Relaxed point defects in SiO2 (C2/c)

Each is one defect in a periodic cell, named by the atoms that it adds and removes. Nearby atoms may have rearranged, and its site needn't be the most stable one. Unless it was free, the lattice is the bulk crystal's, which may come from another functional.

N in place of one O atom (NO63Si32, charge +1, atomic moments summing to 1.5 μB), relaxed in r2SCAN:
96
Lattice="7.0933 6.1981 -6.2056 7.0933 -6.1981 -6.2056 -7.2033 6.1981 -6.2057" pbc="T T T"
Si 4.188 7.967 -15.963
O 4.886 4.623 -15.88
O 7.011 3.11 -15.504
O 7.193 5.739 -15.342
Si 6.257 4.446 -15.048
O 2.71 4.406 -14.42
O 4.353 1.662 -13.972
O 11.482 1.654 -13.951
O 5.95 4.354 -13.466
O 6.715 1.534 -12.796
Si 2.409 4.447 -12.837
O 3.135 7.741 -12.801
Si 12.309 1.134 -12.664
Si 5.148 1.181 -12.661
Si 1.575 7.337 -12.667
O 1.451 5.723 -12.5
O 1.67 3.101 -12.4
O 8.814 3.102 -12.436
O 1.902 0.471 -12.276
O 9.042 0.475 -12.263
O 5.464 6.653 -12.263
Si 5.346 5.035 -12.141
Si 0.941 1.744 -11.973
Si 8.09 1.76 -11.966
O 3.785 4.633 -12.007
O 0.221 10.837 -12.03
Si 4.487 7.899 -11.939
O 4.538 1.839 -11.336
O 11.705 1.816 -11.337
O 0.977 8.047 -11.35
O -0.984 4.5 -10.937
O 6.161 4.518 -10.851
O 0.633 1.804 -10.388
O 7.786 1.83 -10.383
O 4.177 7.989 -10.364
O 4.969 -1.567 -9.752
Si 0.673 7.992 -9.77
Si 4.237 1.743 -9.75
O 8.533 4.66 -9.694
Si -0.148 5.097 -9.726
Si 3.407 -1.155 -9.587
O 1.348 4.561 -9.605
Si 6.969 5.059 -9.563
Si 10.543 -1.133 -9.537
O 3.289 0.459 -9.463
O -0.288 6.679 -9.524
O 10.458 0.484 -9.435
O -3.645 3.114 -9.315
O 3.492 3.081 -9.292
O 7.29 -0.476 -9.204
O -3.403 5.712 -9.15
O 3.673 5.712 -9.157
Si 7.172 1.139 -9.065
Si 0.023 1.154 -9.053
Si -3.552 7.335 -9.062
Si 3.573 7.328 -9.029
Si 6.338 -1.757 -8.902
O 5.614 1.551 -8.931
O -1.517 1.662 -8.915
O 2.014 7.747 -8.911
Si 2.774 4.416 -8.818
O 2.808 -1.84 -8.262
O 6.359 4.385 -8.237
N -0.873 4.465 -8.231
O 7.978 1.645 -7.763
O 0.833 1.704 -7.766
O 6 -1.815 -7.327
O -4.692 4.381 -7.279
O 2.478 4.363 -7.237
Si 2.464 -1.757 -6.685
Si 6.05 4.443 -6.652
O 6.77 -4.642 -6.598
O 3.201 1.558 -6.599
Si 1.643 1.144 -6.48
Si -1.169 4.439 -6.476
O 1.515 -0.471 -6.404
O -2.084 5.745 -6.318
O 5.091 5.718 -6.344
O -1.865 3.07 -6.153
O 5.316 3.095 -6.207
O 5.525 0.468 -6.076
Si 5.378 -1.141 -6.014
Si -5.318 5.055 -5.957
O 0.289 4.63 -5.862
Si 1.866 5.066 -5.93
O 3.834 -1.563 -5.843
Si 4.573 1.752 -5.768
O 1.029 1.807 -5.15
O -4.504 4.522 -4.669
O 2.624 4.539 -4.618
O 4.271 1.801 -4.181
Si 0.719 1.742 -3.566
O -0.248 0.476 -3.259
O -0.013 3.099 -3.138
Si 2.805 -1.748 -2.658
O 2.094 1.542 -2.733

N in place of one O atom (NO127Si64, charge -1), relaxed in r2SCAN:
192
Lattice="7.0383 0 -12.4112 -14.2966 0 -0.0001 -7.1483 12.3962 -0.0001" pbc="T T T"
O -5.257 0.48 -12.274
O 1.89 0.481 -12.262
O -8.838 6.676 -12.266
O -1.684 6.676 -12.269
Si -1.791 5.059 -12.157
Si -12.519 11.262 -12.157
Si -8.94 5.06 -12.146
Si -5.374 11.263 -12.15
Si -6.203 1.765 -11.965
Si 0.941 1.763 -11.959
O -3.35 4.64 -12.045
O 3.798 4.637 -12.04
Si -9.789 7.957 -11.959
Si -2.635 7.956 -11.964
O -6.931 10.84 -12.035
O 0.221 10.84 -12.037
O 0.957 8.017 -11.351
O -2.611 1.82 -11.346
O 4.536 1.821 -11.346
O -6.191 8.017 -11.341
O -8.135 4.537 -10.853
O -0.989 4.538 -10.856
O -11.712 10.741 -10.862
O -4.563 10.742 -10.856
O -6.505 1.817 -10.381
O 0.637 1.822 -10.375
O -10.097 8.032 -10.383
O -2.936 8.019 -10.378
Si -2.914 1.762 -9.759
Si 4.235 1.768 -9.758
Si -6.5 7.948 -9.753
Si 0.663 7.957 -9.762
O -5.768 4.646 -9.691
O 1.386 4.644 -9.702
O -9.346 10.843 -9.688
O -2.198 10.842 -9.683
Si -0.169 5.06 -9.566
Si -10.903 11.261 -9.565
Si -3.754 11.266 -9.561
O -3.865 0.481 -9.458
O 3.281 0.485 -9.456
Si -7.338 5.047 -9.532
O -7.444 6.67 -9.456
O -0.289 6.676 -9.456
O -10.797 3.116 -9.323
O -3.651 3.106 -9.313
O -7.228 9.306 -9.32
O -0.085 9.302 -9.323
O -3.444 5.73 -9.171
O -10.601 5.754 -9.178
O -14.167 11.927 -9.165
O -7.018 11.925 -9.176
Si -7.127 1.15 -9.053
Si 0.02 1.143 -9.052
Si -3.56 7.343 -9.055
Si -10.692 7.372 -9.029
O -8.685 1.557 -8.943
O -1.536 1.567 -8.935
Si -4.399 4.45 -8.858
Si -11.53 4.466 -8.863
O -12.264 7.778 -8.937
O -5.114 7.769 -8.939
Si -15.115 10.644 -8.861
Si -7.97 10.642 -8.861
O -7.921 4.358 -8.22
O -0.789 4.387 -8.241
O -11.528 10.596 -8.243
O -4.37 10.59 -8.239
O -6.304 1.66 -7.766
O 0.83 1.656 -7.755
O -2.749 7.864 -7.759
O -9.899 7.952 -7.764
O -11.889 4.364 -7.298
O -4.68 4.389 -7.275
O -15.418 10.564 -7.277
O -8.271 10.609 -7.279
Si -1.083 4.45 -6.652
Si -11.825 10.648 -6.655
Si -4.678 10.632 -6.651
O -11.094 1.547 -6.582
O -3.95 1.566 -6.581
Si -8.325 4.5 -6.617
O -14.683 7.778 -6.581
O -7.565 7.826 -6.586
Si -5.509 1.146 -6.463
Si 1.647 1.139 -6.461
Si -1.939 7.343 -6.463
O -2.04 5.729 -6.352
Si -9.133 7.308 -6.444
O -12.78 11.927 -6.353
N -9.35 5.71 -6.259
O -5.621 11.919 -6.347
O -8.916 3.03 -6.232
O -1.829 3.105 -6.203
O -12.574 9.311 -6.205
O -5.409 9.289 -6.207
O -8.774 0.44 -6.062
O -1.621 0.483 -6.058
O -12.36 6.68 -6.066
O -5.234 6.666 -6.077
Si -5.349 5.047 -5.956
Si -12.434 5.063 -5.957
Si -16.038 11.232 -5.949
Si -8.891 11.26 -5.95
Si -9.702 1.746 -5.769
Si -2.572 1.762 -5.757
O -6.873 4.587 -5.829
O 0.289 4.649 -5.83
Si -13.3 7.958 -5.759
Si -6.191 7.951 -5.777
O -3.297 10.81 -5.827
O -10.454 10.87 -5.832
O -9.714 8.171 -5.164
O -6.116 1.803 -5.129
O 1.02 1.812 -5.139
O -2.561 8.012 -5.137
O -4.502 4.543 -4.663
O -8.078 10.75 -4.653
O -11.69 4.51 -4.638
O -15.227 10.715 -4.649
O -10.022 1.798 -4.181
O -2.879 1.82 -4.17
O -13.609 8.022 -4.172
O -6.441 8.014 -4.175
Si -6.431 1.753 -3.551
Si 0.72 1.764 -3.554
Si -10 7.981 -3.602
Si -2.865 7.954 -3.553
O -2.141 4.637 -3.476
O -12.861 10.838 -3.473
O -5.714 10.842 -3.476
O -9.294 4.587 -3.441
Si -10.832 5.065 -3.39
Si -3.702 5.058 -3.367
Si -14.419 11.252 -3.359
Si -7.271 11.264 -3.359
O -10.936 6.681 -3.299
O -7.383 0.47 -3.246
O -0.23 0.483 -3.239
O -3.809 6.673 -3.242
O -14.322 3.104 -3.1
O -7.156 3.093 -3.082
O -17.896 9.301 -3.1
O -10.752 9.298 -3.067
O -14.116 5.734 -2.956
O -6.964 5.724 -2.952
O -17.682 11.923 -2.954
O -10.533 11.926 -2.953
Si -10.642 1.145 -2.855
Si -7.079 7.341 -2.863
Si -3.497 1.144 -2.847
Si -14.224 7.347 -2.848
O -12.199 1.57 -2.73
O -5.054 1.559 -2.721
Si -15.06 4.45 -2.651
O -15.782 7.768 -2.729
O -8.633 7.768 -2.749
Si -18.634 10.645 -2.653
Si -7.906 4.438 -2.649
Si -11.484 10.644 -2.646
O -11.471 4.42 -2.045
O -4.315 4.384 -2.038
O -15.04 10.581 -2.034
O -7.889 10.59 -2.034
O -9.839 1.667 -1.554
O -2.687 1.67 -1.553
O -6.274 7.865 -1.558
O -13.418 7.869 -1.55
O -15.36 4.389 -1.064
O -8.191 4.382 -1.055
O -18.939 10.585 -1.068
O -11.792 10.593 -1.06
Si -4.617 4.449 -0.453
Si -11.766 4.456 -0.464
Si -8.195 10.646 -0.451
O -14.62 1.569 -0.376
O -7.474 1.565 -0.373
O -18.201 7.766 -0.383
O -11.052 7.766 -0.372
Si -15.345 10.644 -0.45
Si -9.031 1.146 -0.258
Si -1.881 1.148 -0.256
Si -12.61 7.345 -0.253
Si -5.462 7.345 -0.265
O -12.72 5.731 -0.143
O -5.568 5.729 -0.149
O -16.293 11.927 -0.146
O -9.143 11.929 -0.144
O -12.501 3.106 -0.013
O -5.357 3.104 -0.002
O -16.085 9.301 -0.006
O -8.934 9.303 0.001

N in place of one O atom (NO127Si64, atomic moments summing to 0.7 μB), loosely relaxed in r2SCAN:
192
Lattice="7.0383 0 -12.4112 -14.2966 0 -0.0001 -7.1483 12.3962 -0.0001" pbc="T T T"
O -5.255 0.476 -12.271
O 1.89 0.479 -12.265
O -8.831 6.674 -12.27
O -1.68 6.678 -12.269
Si -8.945 5.059 -12.161
Si -1.794 5.063 -12.161
Si -12.519 11.257 -12.157
Si -5.372 11.26 -12.152
Si -6.205 1.758 -11.966
Si 0.939 1.759 -11.961
O -3.348 4.636 -12.037
O 3.794 4.641 -12.038
Si -9.783 7.954 -11.968
Si -2.633 7.956 -11.963
O -6.928 10.837 -12.033
O 0.221 10.836 -12.038
O -2.614 1.819 -11.343
O 4.537 1.821 -11.348
O -6.186 8.016 -11.346
O 0.962 8.014 -11.347
O -8.137 4.537 -10.864
O -0.982 4.535 -10.869
O -11.71 10.734 -10.861
O -4.562 10.737 -10.858
O -6.508 1.817 -10.38
O 0.637 1.821 -10.375
O -10.093 8.01 -10.384
O -2.938 8.014 -10.378
Si -2.916 1.756 -9.757
Si 4.236 1.76 -9.763
Si -6.491 7.957 -9.761
Si 0.653 7.953 -9.764
O -5.78 4.63 -9.675
O 1.382 4.644 -9.693
O -9.345 10.835 -9.687
O -2.195 10.837 -9.686
Si -7.334 5.065 -9.568
Si -0.178 5.058 -9.57
Si -10.901 11.257 -9.565
Si -3.751 11.261 -9.564
O -3.867 0.475 -9.453
O 3.284 0.48 -9.456
O -7.445 6.679 -9.457
O -0.296 6.673 -9.46
O -10.797 3.107 -9.316
O -3.657 3.099 -9.305
O -7.23 9.302 -9.313
O -0.083 9.298 -9.318
O -3.449 5.724 -9.166
O -14.165 11.921 -9.166
O -7.016 11.926 -9.168
Si -7.128 1.141 -9.057
Si 0.02 1.145 -9.052
O -10.592 5.731 -9.136
Si -10.709 7.349 -9.053
Si -3.559 7.34 -9.055
O -8.684 1.564 -8.939
O -1.537 1.566 -8.933
Si -11.546 4.443 -8.857
Si -4.397 4.443 -8.857
O -12.266 7.763 -8.937
O -5.115 7.765 -8.934
Si -15.115 10.64 -8.862
Si -7.967 10.646 -8.86
O -7.969 4.389 -8.25
O -0.8 4.383 -8.249
O -11.521 10.58 -8.243
O -4.368 10.586 -8.24
O -6.318 1.663 -7.762
O 0.833 1.666 -7.758
O -9.895 7.902 -7.771
O -2.75 7.863 -7.76
O -11.864 4.361 -7.277
O -4.705 4.385 -7.273
O -15.415 10.56 -7.277
O -8.271 10.588 -7.276
Si -8.246 4.408 -6.657
Si -1.102 4.446 -6.662
Si -11.824 10.642 -6.658
Si -4.672 10.643 -6.656
O -11.091 1.552 -6.581
O -3.956 1.563 -6.584
O -14.681 7.765 -6.586
O -7.529 7.8 -6.588
Si -5.513 1.14 -6.465
Si 1.643 1.144 -6.463
Si -1.94 7.34 -6.465
Si -9.092 7.396 -6.463
O -2.054 5.725 -6.356
O -12.777 11.921 -6.353
O -5.62 11.925 -6.35
N -9.318 5.705 -6.335
O -8.918 3.028 -6.218
O -1.843 3.103 -6.211
O -12.561 9.296 -6.209
O -5.407 9.3 -6.203
O -8.768 0.44 -6.06
O -1.628 0.479 -6.063
O -12.353 6.672 -6.072
O -5.212 6.678 -6.056
Si -12.465 5.057 -5.954
Si -5.32 5.063 -5.95
Si -8.89 11.26 -5.951
Si -16.03 11.226 -5.949
Si -9.71 1.724 -5.758
Si -2.579 1.758 -5.759
O -6.877 4.641 -5.824
O 0.271 4.641 -5.834
Si -13.302 7.951 -5.761
Si -6.156 7.964 -5.754
O -10.447 10.839 -5.833
O -3.294 10.821 -5.829
O -6.129 1.813 -5.14
O 1.024 1.819 -5.141
O -2.56 8.012 -5.141
O -9.673 8.083 -5.126
O -4.512 4.538 -4.655
O -8.079 10.74 -4.656
O -11.681 4.526 -4.647
O -15.224 10.71 -4.65
O -10.022 1.805 -4.175
O -2.883 1.821 -4.174
O -13.603 8.014 -4.175
O -6.461 8.027 -4.168
Si -6.437 1.753 -3.557
Si 0.718 1.76 -3.556
Si -2.861 7.953 -3.555
O -9.284 4.646 -3.503
O -2.143 4.637 -3.482
Si -10.002 7.97 -3.55
O -12.861 10.834 -3.476
O -5.714 10.837 -3.478
Si -10.847 5.064 -3.376
Si -3.699 5.059 -3.361
Si -14.419 11.251 -3.359
Si -7.271 11.261 -3.36
O -7.386 0.471 -3.251
O -10.95 6.68 -3.277
O -0.233 0.48 -3.247
O -3.813 6.674 -3.248
O -14.32 3.102 -3.105
O -7.175 3.1 -3.109
O -10.746 9.304 -3.087
O -3.6 9.297 -3.104
O -14.11 5.727 -2.96
O -6.957 5.73 -2.97
O -17.682 11.921 -2.957
O -10.536 11.929 -2.957
Si -14.223 7.342 -2.851
Si -10.646 1.14 -2.849
Si -3.502 1.148 -2.849
Si -7.075 7.346 -2.847
O -12.201 1.568 -2.73
O -5.06 1.566 -2.728
Si -15.061 4.446 -2.659
Si -7.908 4.449 -2.666
O -15.78 7.763 -2.731
O -8.634 7.758 -2.714
Si -18.635 10.642 -2.653
Si -11.486 10.649 -2.647
O -11.444 4.398 -2.036
O -4.317 4.384 -2.037
O -15.039 10.581 -2.033
O -7.891 10.584 -2.038
O -9.84 1.666 -1.552
O -2.692 1.67 -1.554
O -13.413 7.864 -1.555
O -6.264 7.865 -1.553
O -15.365 4.386 -1.074
O -8.222 4.395 -1.082
O -18.937 10.581 -1.068
O -11.79 10.587 -1.063
Si -11.762 4.447 -0.454
Si -4.621 4.446 -0.452
Si -8.194 10.646 -0.452
O -14.621 1.567 -0.379
O -7.476 1.568 -0.375
O -18.197 7.762 -0.381
O -11.048 7.763 -0.379
Si -15.343 10.645 -0.449
Si -9.033 1.144 -0.255
Si -1.882 1.146 -0.26
Si -12.605 7.341 -0.258
Si -5.457 7.34 -0.259
O -12.716 5.726 -0.148
O -5.573 5.726 -0.148
O -16.294 11.925 -0.144
O -9.144 11.927 -0.147
O -12.503 3.102 -0.008
O -5.36 3.103 -0.001
O -16.082 9.3 0
O -8.933 9.302 -0.001
